Relaxed structures: In2S2Te

In In2S2Te, a fraction x of the Te atoms was replaced by Se. Every composition used one cell of 10 atoms with 2 of these sites, and the atoms and the lattice relaxed.

In2S2Te (I41md), relaxed in r2SCAN+D3(BJ) (our DFT code):
{"group": "I4_1md", "cell": {"a": 7.54, "c": 10.942}, "sites": [["In", "8b", 0, 0.2284, 0.7498], ["S", "8b", 0, 0.256, 0.9749], ["Te", "4a", 0, 0, 0.3349]]}

In4S4TeSe (Imm2), relaxed in LDA (VASP):
{"group": "Imm2", "cell": {"a": 7.248, "b": 7.382, "c": 10.952}, "sites": [["In", "4c", 0.2329, 0.5, 0.7501], ["In", "4d", 0, 0.2305, 0.0022], ["S", "4c", 0.2472, 0.5, 0.5265], ["S", "4d", 0, 0.2517, 0.7789], ["Se", "2a", 0, 0, 0.3965], ["Te", "2b", 0, 0.5, 0.1697]]}

In4S4TeSe (Imm2), relaxed in r2SCAN+D3(BJ) (our DFT code):
{"group": "Imm2", "cell": {"a": 7.356, "b": 7.516, "c": 11.099}, "sites": [["In", "4c", 0.2327, 0.5, 0.7506], ["In", "4d", 0, 0.2296, 0.002], ["S", "4c", 0.2491, 0, 0.0283], ["S", "4d", 0, 0.2556, 0.78], ["Se", "2a", 0, 0, 0.3943], ["Te", "2b", 0, 0.5, 0.1654]]}

In4S4TeSe (Imm2), relaxed in HSE06 (VASP):
{"group": "Imm2", "cell": {"a": 7.445, "b": 7.627, "c": 11.317}, "sites": [["In", "4c", 0.2318, 0.5, 0.7504], ["In", "4d", 0, 0.2283, 0.0018], ["S", "4c", 0.2436, 0, 0.0322], ["S", "4d", 0, 0.2616, 0.7839], ["Se", "2a", 0, 0, 0.3874], ["Te", "2b", 0, 0.5, 0.1576]]}

In2S2Se (I41md), relaxed in LDA (VASP):
{"group": "I4_1md", "cell": {"a": 7.216, "c": 11.149}, "sites": [["In", "8b", 0, 0.2342, 0.748], ["S", "8b", 0, 0.2466, 0.9677], ["Se", "4a", 0, 0, 0.3528]]}

In2S2Se (I41md), relaxed in r2SCAN+D3(BJ) (our DFT code):
{"group": "I4_1md", "cell": {"a": 7.33, "c": 11.261}, "sites": [["In", "8b", 0, 0.2339, 0.7478], ["S", "8b", 0, 0.2502, 0.9668], ["Se", "4a", 0, 0, 0.355]]}
